Relaxed structures from a DFT study of one Sr atom on free-standing graphene with a single C vacancy

They can include metastable forms and reference structures, such as a clean host or a free molecule. Learned potentials proposed many of the starting structures, and made any amorphous part.

A slab (C71Sr), relaxed in r2SCAN+rVV10:
72
Lattice="14.7285 0 0 -7.3642 12.7552 0 0 0 14" pbc="T T F"
Sr -6.905 12.682 5.695
C -1.319 3.644 7.33
C 12.197 4.326 7.348
C 6.111 12.053 7.25
C 12.294 0.02 7.392
C 12.346 1.466 7.406
C -1.16 2.25 7.404
C 11.005 3.586 7.431
C -0.088 4.331 7.398
C -2.516 5.739 7.388
C -0.052 5.723 7.398
C -1.275 6.426 7.394
C 9.844 1.447 7.546
C 11.08 2.164 7.454
C 9.774 4.29 7.513
C 9.772 5.711 7.528
C 1.191 6.377 7.477
C 10.992 6.438 7.486
C -1.247 7.822 7.483
C 1.212 7.798 7.499
C -0.006 8.514 7.519
C 2.438 8.505 7.533
C 2.453 9.927 7.543
C 4.88 9.923 7.534
C 3.674 10.648 7.523
C 6.094 10.668 7.464
C 3.692 12.075 7.514
C 9.84 0.027 7.571
C 0.314 2.074 7.618
C 8.604 2.15 7.624
C 0.998 3.475 7.56
C 8.56 3.569 7.602
C 2.319 4.134 7.643
C 2.375 5.595 7.559
C 4.855 5.651 7.64
C 7.323 5.69 7.624
C 3.618 6.331 7.59
C 6.09 6.388 7.621
C 8.546 6.417 7.596
C 3.644 7.768 7.561
C 6.107 7.815 7.591
C 8.556 7.843 7.633
C -3.721 7.853 7.58
C -2.467 8.519 7.582
C 4.87 8.499 7.573
C 7.34 8.56 7.614
C 0.015 9.927 7.61
C 7.349 9.999 7.61
C 1.24 10.642 7.595
C 1.26 12.063 7.633
C 7.412 0.013 7.737
C 7.385 1.432 7.742
C 6.098 3.545 7.75
C 4.836 4.224 7.729
C 7.321 4.267 7.658
C -4.949 8.574 7.673
C -2.429 9.909 7.742
C -1.196 10.63 7.739
C 6.142 2.13 7.832
C 3.601 3.495 7.793
C -4.932 9.994 7.827
C -6.18 10.777 7.841
C -1.153 12.043 7.838
C -3.632 10.593 7.919
C 1.102 1.008 7.994
C 4.938 1.403 7.993
C 3.658 2.081 8.02
C -2.349 12.741 8.025
C -3.508 11.962 8.147
C -6.005 12.226 8.088
C 2.561 1.246 8.232
C -4.657 12.639 8.305

A slab (C71Sr), relaxed in r2SCAN+rVV10:
72
Lattice="14.7285 0 0 -7.3642 12.7552 0 0 0 14" pbc="T T F"
Sr 7.345 12.348 5.776
C -0.005 1.587 7.184
C -1.192 2.216 7.567
C 1.18 2.216 7.567
C 2.363 1.427 7.761
C 12.354 1.427 7.76
C -1.222 3.606 7.831
C 1.211 3.606 7.832
C 4.857 1.407 7.944
C 9.859 1.407 7.943
C 3.621 2.11 7.874
C 11.096 2.109 7.872
C 3.651 3.535 7.928
C 11.066 3.535 7.926
C -0.006 4.319 7.878
C 2.227 0.014 7.956
C 12.489 0.014 7.956
C 7.358 1.405 7.976
C 6.111 2.103 7.97
C 8.605 2.103 7.97
C 6.12 3.515 7.996
C 8.596 3.516 7.995
C 4.886 4.226 8.003
C 7.358 4.215 8.031
C 9.83 4.226 8.001
C -2.454 4.279 7.955
C 2.441 4.279 7.957
C -2.46 5.691 8.048
C -0.006 5.722 8.009
C -3.826 12.059 8.017
C -1.272 12.055 8.013
C 1.26 12.056 8.013
C 3.814 12.059 8.018
C -0.006 12.749 7.993
C -2.544 12.752 7.978
C 2.532 12.752 7.978
C 4.893 5.641 8.08
C 7.358 5.626 8.098
C 9.823 5.641 8.077
C 2.448 5.691 8.05
C 6.126 6.33 8.129
C 8.59 6.331 8.126
C -1.237 6.416 8.063
C 1.225 6.416 8.064
C 3.679 6.379 8.098
C 11.037 6.38 8.096
C -3.698 7.799 8.135
C -1.241 7.83 8.106
C 1.229 7.83 8.107
C 3.686 7.799 8.138
C -2.479 8.528 8.124
C -0.006 8.535 8.105
C 2.467 8.528 8.126
C -2.494 9.946 8.104
C -0.006 9.949 8.085
C 2.482 9.946 8.106
C -3.746 10.642 8.103
C -1.254 10.647 8.066
C 1.241 10.647 8.067
C 3.734 10.642 8.105
C -6.441 11.978 8.117
C 6.429 11.977 8.119
C 6.127 7.738 8.182
C 8.589 7.738 8.178
C 7.358 8.418 8.208
C 4.921 8.486 8.171
C 9.795 8.487 8.167
C 7.358 9.805 8.224
C -4.954 9.908 8.158
C 4.942 9.908 8.163
C 6.193 10.583 8.193
C 8.522 10.583 8.189

A slab (C71Sr), relaxed in r2SCAN+rVV10:
72
Lattice="14.7285 0 0 -7.3642 12.7552 0 0 0 14" pbc="T T F"
C 4.91 0.023 5.835
C 2.459 0.076 5.814
C 4.956 1.441 5.819
C 2.551 1.473 5.774
C 1.295 2.093 5.804
C 3.752 2.167 5.786
C 1.253 3.514 5.827
C 3.725 3.573 5.807
C 2.474 4.243 5.815
C 2.452 5.657 5.844
C -3.695 12.085 5.845
C 7.356 0 5.906
C 0.206 1.19 5.881
C 7.389 1.421 5.925
C 6.175 2.144 5.873
C 6.17 3.563 5.899
C 0.013 4.193 5.884
C 4.944 4.278 5.862
C -0.01 5.626 5.879
C 4.924 5.69 5.909
C -1.237 6.35 5.922
C 1.211 6.348 5.855
C 3.678 6.372 5.885
C -1.257 7.779 5.904
C 1.196 7.769 5.875
C 3.658 7.783 5.935
C -2.484 8.511 5.929
C -0.032 8.486 5.881
C 2.419 8.479 5.92
C -2.498 9.935 5.894
C -0.038 9.908 5.885
C -1.262 10.632 5.873
C 1.188 10.612 5.93
C -3.727 10.672 5.899
C -1.24 12.052 5.866
C -6.232 12.34 5.886
C 13.596 1.925 6.043
C 8.618 2.123 6.002
C -1.174 3.415 5.978
C 8.616 3.546 6.008
C -2.414 4.18 6.019
C 9.844 4.245 6.033
C 7.392 4.269 5.968
C -2.447 5.629 5.982
C 7.379 5.69 6.002
C 9.825 5.673 6.025
C -3.681 6.379 6.006
C 6.146 6.404 5.99
C 8.597 6.404 6.03
C -3.713 7.822 5.986
C 4.878 8.495 6.032
C -4.953 8.576 6.022
C 2.405 9.892 5.98
C -4.994 10.032 5.985
C 8.464 10.813 6.046
C 1.204 12.033 5.95
C 2.43 12.733 6.045
C 9.834 1.398 6.077
C 11.084 2.084 6.13
C 11.074 3.506 6.059
C 6.127 7.819 6.065
C 8.573 7.838 6.056
C 7.346 8.558 6.124
C 3.62 10.594 6.114
C 12.304 1.336 6.241
C 4.845 9.897 6.161
C 7.308 9.988 6.237
C 3.629 12.004 6.167
C 6.033 10.617 6.429
C 4.847 12.672 6.431
C 5.985 11.959 6.813
Sr 0.336 0.211 8.226
